Crystal record: KO8 (I4mm)

This crystal was modelled from NaO8 (Cm; itself a constructed crystal) by replacing Na by K.

Our DFT code relaxed the cell in r2SCAN, with our DFT code's soft PAW datasets, plane waves to 500 eV, Gaussian smearing of 0.1 eV. That geometry also served for the hybrid HSE06 (our DFT code). A copy was also relaxed with PBEsol (our DFT code) and the machine-learned potential SevenNet-l3i5.

Computing times, on virtual CPUs of a shared AMD EPYC server
Method | k-points | One run
r2SCAN (our DFT code) | 8×8×8 | 51 s on 1 CPU
r2SCAN (VASP) | 8×8×8 | not given
PBEsol (our DFT code) | 8×8×8 | 49 s on 1 CPU
r2SCAN+D3(BJ)-ATM (our DFT code) | 8×8×8 | 32 s on 1 CPU
mBEEF (VASP) | 8×8×8 | not given
HSE06 (our DFT code) | 8×8×8 | 1.8 min on 8 CPUs
SevenNet-l3i5 | n/a | under 1 s on 1 CPU
One run is the wall time to compute the 9-atom cell from scratch, at fixed geometry with those k-points, plus any analysis of its bands, orbitals and charges, which differs between methods.

HSE06 tends to make a metal's bands too wide and its moments too large, so a GGA is often nearer to measurement. The density of states is a broadened average over interpolated bands, and can be 20% or more from the value at the Fermi level itself.

Tetragonal, I4mm (No. 107), with a = 5.046 Å, c = 10.700 Å
O 8c (0.223, 0.223, 0.2965), 8c (0.218, 0.218, 0.4109)
K 2a (0, 0, 0.0889)

Formation energy (eV/atom): r2SCAN gives −0.210, PBEsol gives −0.391, SevenNet-l3i5 gives −0.307
Volume per atom (Å³): r2SCAN gives 15.14, PBEsol gives 15.30, SevenNet-l3i5 gives 16.98
Density of states at E_F (states/eV per atom): r2SCAN gives 0.40, HSE06 gives 0.30, PBEsol gives 0.43
Highest phonon at Γ (cm⁻¹): SevenNet-l3i5 gives 1455

It has no band gap in r2SCAN, and the states at the Fermi level are mainly O p. It has none in HSE06 either.

At 0 K, PBEsol finds it unstable, with imaginary vibration at the zone centre (down to 245i cm⁻¹).